Relaxed structures: Pnma LaInO3(110) on Cmcm Ta3N5(110)

1 cell of LaInO3(110) on 1 of Ta3N5(110), with [001] along [1-10]; the film is strained by +1.2% and −4.3% in the plane and +1.8% along its normal. The learned potential PET-MAD placed the film on the substrate, for up to three pairs of terminations. DFT then relaxed up to 6 Å on each side of the interface, with the rest of the substrate held and the rest of the film rigid, and the same atoms of each slab alone.

The interface (16 In, 16 La, 70 N, 48 O and 42 Ta atoms), relaxed in r2SCAN+rVV10:
192
Lattice="5.4743 0 0 0 10.272 0 0 0 57.6" pbc="T T F"
N 0.017 5.902 6.535
N 0.022 9.509 6.537
N 0.725 2.568 6.838
Ta 0.86 7.705 7.071
Ta 1.366 0.642 7.256
Ta 1.364 4.5 7.255
N 2.422 6.398 7.378
N 2.427 9.009 7.373
N 3.302 1.212 7.738
N 3.303 3.927 7.733
Ta 4.069 5.758 8.014
Ta 4.071 9.65 8.015
Ta 4.644 2.568 8.29
N 5.16 7.705 8.562
N 0.367 0.751 8.824
N 0.366 4.384 8.823
N 3.914 5.898 10.129
N 3.913 9.512 10.128
N 4.569 2.568 10.384
Ta 4.955 7.702 10.588
Ta 0.092 0.607 10.816
Ta 0.092 4.526 10.816
N 0.919 6.36 11.169
N 0.922 9.046 11.169
N 1.83 1.224 11.436
N 1.83 3.912 11.436
Ta 2.659 5.753 11.75
Ta 2.659 9.655 11.75
Ta 3.265 2.568 11.979
N 3.649 7.704 12.124
N 4.333 0.757 12.383
N 4.333 4.379 12.383
N 2.53 5.893 13.772
N 2.53 9.515 13.772
N 3.214 2.568 14.031
Ta 3.597 7.704 14.176
Ta 4.203 0.617 14.405
Ta 4.203 4.519 14.405
N 5.033 6.36 14.719
N 5.033 9.048 14.719
N 0.459 1.224 15.059
N 0.459 3.912 15.059
Ta 1.289 5.753 15.373
Ta 1.289 9.655 15.373
Ta 1.895 2.568 15.603
N 2.278 7.704 15.748
N 2.962 0.757 16.006
N 2.962 4.379 16.006
N 1.159 5.893 17.395
N 1.159 9.515 17.395
N 1.843 2.568 17.654
Ta 2.226 7.704 17.799
Ta 2.832 0.617 18.028
Ta 2.832 4.519 18.028
N 3.662 6.36 18.342
N 3.662 9.048 18.342
N 4.563 1.224 18.683
N 4.563 3.912 18.683
Ta 5.392 5.753 18.997
Ta 5.392 9.655 18.997
Ta 0.524 2.568 19.226
N 0.907 7.704 19.371
N 1.591 0.757 19.63
N 1.591 4.379 19.63
N 5.263 5.893 21.019
N 5.263 9.515 21.019
N 0.472 2.568 21.277
Ta 0.856 7.704 21.422
Ta 1.462 0.617 21.652
Ta 1.462 4.519 21.652
N 2.291 6.36 21.966
N 2.291 9.048 21.966
N 3.192 1.224 22.306
N 3.192 3.912 22.306
Ta 4.021 5.753 22.62
Ta 4.021 9.655 22.62
Ta 4.627 2.568 22.849
N 5.011 7.704 22.994
N 0.221 0.757 23.253
N 0.221 4.379 23.253
N 3.892 5.893 24.642
N 3.892 9.515 24.642
N 4.576 2.568 24.901
Ta 4.959 7.704 25.046
Ta 0.091 0.617 25.275
Ta 0.091 4.519 25.275
N 0.92 6.358 25.579
N 0.916 9.047 25.607
N 1.818 1.221 25.936
N 1.817 3.909 25.93
Ta 2.651 5.751 26.236
Ta 2.651 9.651 26.266
Ta 3.26 2.567 26.449
N 3.623 7.704 26.628
N 4.319 0.747 26.856
N 4.312 4.387 26.855
N 2.497 5.871 28.264
N 2.543 9.541 28.307
N 3.266 2.561 28.497
Ta 3.524 7.711 28.683
Ta 4.255 0.588 28.868
Ta 4.176 4.571 28.878
N 5.041 6.379 29.139
N 0.541 1.193 29.446
N 5.009 9.024 29.354
N 0.404 3.872 29.58
Ta 1.273 5.834 29.89
Ta 1.915 2.504 29.977
Ta 1.301 9.539 30.011
N 2.139 7.681 30.2
N 3.127 0.797 30.572
N 3 4.41 30.565
O 0.52 5.559 31.76
O 1.604 2.589 31.915
La 4.779 3.23 31.919
O 0.78 9.903 31.862
In 4.204 10.116 32.172
In 2.065 4.65 32.836
O 3.32 8.713 33.319
O 4.261 1.513 33.547
La 4.914 6.963 33.609
O 3.933 4.529 33.785
La 1.674 0.954 34.045
O 1.639 6.307 34.187
O 1.139 3.361 34.268
O 0.452 9.118 34.54
In 4.776 2.981 35.2
In 2.209 8.151 35.161
O 3.938 7.098 35.791
La 2.168 4.918 36.123
O 2.73 10.063 36.05
O 0.406 1.453 36.259
O 3.166 2.756 36.495
O 5.395 4.535 36.615
La 4.964 9.562 36.655
O 1.158 7.398 36.947
In 2.11 1.23 37.596
In 4.845 6.367 37.598
O 3.136 5.275 38.259
La 4.73 3.146 38.521
O 4.247 8.203 38.61
O 1.073 10.03 38.789
O 3.812 0.944 38.853
O 1.512 2.769 39.033
La 1.992 7.83 39.124
O 0.401 5.694 39.383
In 2.109 4.605 40.048
In 4.847 9.742 40.047
O 3.82 3.519 40.712
La 2.226 1.383 40.972
O 2.709 6.441 41.06
O 0.41 8.268 41.237
O 3.145 9.455 41.305
O 5.445 1.009 41.485
La 4.963 6.067 41.575
O 1.08 3.932 41.835
In 4.845 2.846 42.5
In 2.11 7.981 42.498
O 3.136 1.755 43.162
La 4.73 9.897 43.423
O 4.247 4.682 43.512
O 1.073 6.509 43.691
O 3.812 7.696 43.756
O 1.512 9.521 43.935
La 1.992 4.309 44.027
O 0.401 2.174 44.286
In 4.847 6.222 44.95
In 2.109 1.085 44.951
O 3.849 10.262 45.634
La 2.247 8.162 45.851
O 2.682 2.907 45.954
O 0.374 4.692 46.045
O 3.113 5.963 46.206
La 4.942 2.506 46.463
O 5.469 7.716 46.464
O 1.131 0.376 46.722
In 2.014 4.46 47.332
In 4.928 9.56 47.453
O 3.179 8.525 48.081
O 4.345 1.11 48.43
La 4.561 6.321 48.422
O 0.984 2.941 48.508
O 3.719 4.155 48.526
O 1.321 5.923 48.783
La 2.05 0.854 48.921
O 0.572 9.139 49.344
In 1.978 7.761 49.66
In 4.714 2.749 49.814
O 3.34 6.598 50.523
O 2.86 2.226 50.641
La 2.122 4.417 50.704
O 5.453 4.127 51.1

The strained slab of Pnma LaInO3(110) alone (16 In, 16 La and 48 O atoms), relaxed in r2SCAN+rVV10:
80
Lattice="5.4743 0 0 0 10.272 0 0 0 33.6" pbc="T T F"
O 2.718 3.323 6.966
La 4.85 3.01 7.324
O 0.118 5.196 7.428
O 0.608 0.845 7.55
In 1.969 4.688 8.264
In 4.718 9.945 8.407
O 3.326 8.555 8.737
La 4.773 6.569 9.164
O 4.053 1.51 9.274
O 0.967 3.29 9.54
O 3.697 4.5 9.575
O 1.596 6.331 9.642
La 1.821 1.139 9.664
O 0.445 9.196 9.987
In 2.183 8.149 10.617
In 4.737 2.977 10.731
O 3.855 7.062 11.36
La 2.189 4.931 11.624
O 2.723 9.994 11.609
O 0.367 1.482 11.864
O 3.097 2.739 12.016
O 5.403 4.53 12.114
La 4.968 9.553 12.216
O 1.104 7.444 12.437
In 2.101 1.216 13.125
In 4.837 6.353 13.127
O 3.128 5.262 13.788
La 4.721 3.132 14.05
O 4.239 8.189 14.139
O 1.064 10.016 14.318
O 3.804 0.931 14.382
O 1.503 2.756 14.562
La 1.983 7.816 14.653
O 0.393 5.681 14.913
In 2.101 4.592 15.577
In 4.838 9.729 15.576
O 3.812 3.506 16.241
La 2.218 1.369 16.501
O 2.7 6.428 16.589
O 0.402 8.255 16.766
O 3.136 9.442 16.834
O 5.436 0.996 17.014
La 4.954 6.053 17.104
O 1.072 3.919 17.364
In 4.837 2.833 18.029
In 2.101 7.968 18.028
O 3.128 1.741 18.691
O 4.239 4.669 19.041
La 4.721 9.884 18.952
O 1.064 6.496 19.22
O 3.804 7.682 19.285
O 1.503 9.508 19.464
La 1.983 4.296 19.556
O 0.393 2.16 19.815
In 2.101 1.071 20.48
In 4.838 6.208 20.479
O 3.841 10.249 21.163
La 2.238 8.149 21.38
O 2.674 2.893 21.483
O 0.366 4.678 21.574
O 3.105 5.949 21.735
La 4.934 2.493 21.992
O 5.46 7.703 21.993
O 1.122 0.362 22.251
In 2.006 4.446 22.861
In 4.92 9.546 22.982
O 3.171 8.512 23.61
O 4.337 1.096 23.959
O 0.976 2.927 24.037
La 4.553 6.307 23.951
O 3.711 4.141 24.055
O 1.312 5.91 24.312
La 2.042 0.84 24.45
O 0.564 9.125 24.873
In 1.969 7.748 25.189
In 4.705 2.736 25.343
O 3.331 6.585 26.052
O 2.851 2.212 26.17
La 2.114 4.404 26.233
O 5.445 4.114 26.629

The interface (16 In, 16 La, 70 N, 48 O and 42 Ta atoms), relaxed in r2SCAN+rVV10:
192
Lattice="5.4743 0 0 0 10.272 0 0 0 57.6" pbc="T T F"
N 0.017 5.902 6.504
N 0.022 9.509 6.506
N 0.725 2.568 6.807
Ta 0.86 7.705 7.04
Ta 1.366 0.642 7.225
Ta 1.364 4.5 7.225
N 2.422 6.398 7.347
N 2.427 9.009 7.342
N 3.302 1.212 7.707
N 3.303 3.927 7.702
Ta 4.069 5.758 7.983
Ta 4.071 9.65 7.984
Ta 4.644 2.568 8.26
N 5.16 7.705 8.531
N 0.367 0.751 8.793
N 0.366 4.384 8.792
N 3.914 5.898 10.098
N 3.913 9.512 10.097
N 4.569 2.568 10.354
Ta 4.955 7.702 10.557
Ta 0.092 0.607 10.785
Ta 0.092 4.526 10.785
N 0.919 6.36 11.138
N 0.922 9.046 11.139
N 1.83 1.224 11.405
N 1.83 3.912 11.405
Ta 2.659 5.753 11.719
Ta 2.659 9.655 11.719
Ta 3.265 2.568 11.948
N 3.649 7.704 12.093
N 4.333 0.757 12.352
N 4.333 4.379 12.352
N 2.53 5.893 13.741
N 2.53 9.515 13.741
N 3.214 2.568 14
Ta 3.597 7.704 14.145
Ta 4.203 0.617 14.374
Ta 4.203 4.519 14.374
N 5.033 6.36 14.688
N 5.033 9.048 14.688
N 0.459 1.224 15.029
N 0.459 3.912 15.029
Ta 1.289 5.753 15.342
Ta 1.289 9.655 15.342
Ta 1.895 2.568 15.572
N 2.278 7.704 15.717
N 2.962 0.757 15.976
N 2.962 4.379 15.976
N 1.159 5.893 17.364
N 1.159 9.515 17.364
N 1.843 2.568 17.623
Ta 2.226 7.704 17.768
Ta 2.832 0.617 17.997
Ta 2.832 4.519 17.997
N 3.662 6.36 18.311
N 3.662 9.048 18.311
N 4.563 1.224 18.652
N 4.563 3.912 18.652
Ta 5.392 5.753 18.966
Ta 5.392 9.655 18.966
Ta 0.524 2.568 19.195
N 0.907 7.704 19.34
N 1.591 0.757 19.599
N 1.591 4.379 19.599
N 5.263 5.893 20.988
N 5.263 9.515 20.988
N 0.472 2.568 21.247
Ta 0.856 7.704 21.392
Ta 1.462 0.617 21.621
Ta 1.462 4.519 21.621
N 2.291 6.36 21.935
N 2.291 9.048 21.935
N 3.192 1.224 22.275
N 3.192 3.912 22.275
Ta 4.021 5.753 22.589
Ta 4.021 9.655 22.589
Ta 4.627 2.568 22.819
N 5.011 7.704 22.964
N 0.221 0.757 23.222
N 0.221 4.379 23.222
N 3.892 5.893 24.611
N 3.892 9.515 24.611
N 4.576 2.568 24.87
Ta 4.959 7.704 25.015
Ta 0.091 0.617 25.244
Ta 0.091 4.519 25.244
N 0.918 9.055 25.537
N 0.916 6.354 25.577
N 1.815 1.24 25.902
N 1.825 3.899 25.901
Ta 2.642 5.727 26.22
Ta 2.64 9.686 26.179
Ta 3.288 2.583 26.473
N 3.609 7.697 26.519
N 4.323 0.784 26.86
N 4.342 4.352 26.872
N 2.525 5.876 28.243
N 2.49 9.48 28.155
Ta 3.61 7.63 28.519
N 3.226 2.62 28.602
Ta 4.221 0.651 28.906
Ta 4.26 4.549 28.933
N 5.131 6.361 28.935
N 4.972 9.065 29.303
N 0.476 1.253 29.662
N 0.491 3.991 29.768
Ta 1.385 9.625 29.772
Ta 1.305 5.922 29.977
N 2.356 7.735 30.149
Ta 1.93 2.578 30.182
N 2.969 0.559 30.418
N 3.017 4.625 30.616
O 0.257 6.448 31.607
La 3.964 8.895 31.681
O 0.999 9.351 31.815
O 2.104 2.371 32.072
In 4.005 5.241 32.413
In 0.788 0.916 32.869
O 4.389 0.129 33.389
La 1 7.552 33.71
O 3.312 7.637 33.69
O 0.083 2.653 33.827
O 2.727 4.647 34.043
O 5.241 5.625 34.073
La 3.39 2.292 34.253
O 1.846 0.104 34.507
In 0.884 4.153 35.054
In 3.652 9.343 35.124
O 5.343 8.215 35.72
La 3.758 6.048 35.977
O 4.18 0.855 36.191
O 1.905 2.713 36.312
O 4.684 3.896 36.44
O 1.449 5.772 36.458
La 0.976 0.525 36.675
O 2.595 8.597 36.837
In 3.615 2.412 37.555
In 0.877 7.55 37.556
O 4.642 6.458 38.218
La 0.761 4.328 38.479
O 0.279 9.386 38.568
O 2.578 0.94 38.747
O 5.318 2.127 38.812
O 3.017 3.952 38.991
La 3.497 9.012 39.083
O 1.907 6.877 39.342
In 0.878 0.653 40.006
In 3.615 5.788 40.007
O 5.326 4.702 40.67
La 3.732 2.565 40.93
O 4.214 7.624 41.018
O 1.916 9.451 41.196
O 4.65 0.366 41.263
O 1.476 2.192 41.444
La 0.994 7.25 41.533
O 2.586 5.115 41.794
In 0.877 4.029 42.459
In 3.615 9.164 42.457
O 4.642 2.937 43.12
La 0.761 0.808 43.382
O 0.279 5.865 43.471
O 2.578 7.692 43.65
O 5.318 8.878 43.714
O 3.017 0.432 43.894
La 3.497 5.492 43.986
O 1.907 3.356 44.245
In 3.615 2.267 44.91
In 0.878 7.405 44.909
O 5.318 1.177 45.514
La 3.716 9.274 45.789
O 4.195 4.126 45.918
O 1.961 5.952 46.094
O 4.669 7.1 46.197
O 1.452 8.955 46.326
La 0.989 3.783 46.382
O 2.57 1.593 46.676
In 0.846 0.531 47.27
In 3.623 5.652 47.461
O 4.598 9.78 47.929
O 0.159 2.343 48.29
La 0.784 7.609 48.319
O 2.582 4.079 48.444
O 5.461 5.341 48.55
O 3.027 7.274 48.763
La 3.397 1.896 48.891
O 1.898 10.125 49.096
In 0.862 3.881 49.629
In 3.708 8.992 49.688
O 0.104 8.394 50.44
O 4.04 0.506 50.812
O 1.496 2.437 50.845
La 0.803 0.258 51.109

The strained slab of Pnma LaInO3(110) alone (16 In, 16 La and 48 O atoms), relaxed in r2SCAN+rVV10:
80
Lattice="5.4743 0 0 0 10.272 0 0 0 33.6" pbc="T T F"
La 3.537 9.507 6.972
O 4.224 7.309 7.12
O 1.264 9.308 7.207
O 2.842 1.418 7.593
In 0.968 0.827 8.334
In 3.614 5.907 8.387
O 4.65 9.96 8.951
La 0.679 7.918 9.164
O 0.289 2.551 9.252
O 2.728 4.47 9.482
O 5.329 5.73 9.574
La 3.526 2.207 9.71
O 2.923 7.49 9.685
O 1.867 0.026 10.083
In 0.889 4.16 10.566
In 3.589 9.284 10.762
O 5.301 8.209 11.36
La 3.729 6.026 11.649
O 4.193 0.859 11.704
O 1.934 2.71 11.826
O 4.699 3.861 11.934
O 1.464 5.691 12.104
La 0.981 0.542 12.238
O 2.578 8.63 12.505
In 3.618 2.406 13.121
In 0.879 7.544 13.123
O 4.644 6.452 13.785
La 0.764 4.322 14.046
O 0.281 9.38 14.135
O 2.581 0.934 14.314
O 5.321 2.121 14.379
O 3.02 3.946 14.558
La 3.5 9.006 14.65
O 1.909 6.871 14.909
In 0.881 0.647 15.573
In 3.618 5.782 15.574
O 5.329 4.696 16.237
La 3.734 2.559 16.497
O 4.217 7.618 16.585
O 4.653 0.36 16.83
O 1.918 9.445 16.763
O 1.479 2.186 17.011
La 0.997 7.244 17.1
O 2.588 5.109 17.361
In 0.879 4.023 18.026
In 3.618 9.158 18.024
O 4.644 2.932 18.687
La 0.764 0.802 18.949
O 0.281 5.859 19.038
O 2.581 7.686 19.217
O 5.321 8.873 19.281
O 3.02 0.426 19.461
La 3.5 5.486 19.553
O 1.909 3.35 19.812
In 3.618 2.261 20.477
In 0.881 7.399 20.476
O 5.321 1.171 21.081
La 3.719 9.268 21.355
O 4.197 4.12 21.485
O 1.963 5.947 21.661
O 4.671 7.094 21.764
La 0.991 3.777 21.949
O 1.455 8.949 21.893
O 2.572 1.587 22.243
In 0.849 0.525 22.837
In 3.625 5.647 23.028
O 4.6 9.774 23.496
O 0.162 2.337 23.857
La 0.786 7.603 23.886
O 2.585 4.073 24.011
O 5.463 5.335 24.117
O 3.03 7.268 24.329
La 3.399 1.89 24.458
O 1.901 10.119 24.663
In 0.864 3.875 25.196
In 3.711 8.986 25.255
O 0.106 8.388 26.007
O 4.043 0.5 26.379
O 1.498 2.431 26.411
La 0.806 0.252 26.676
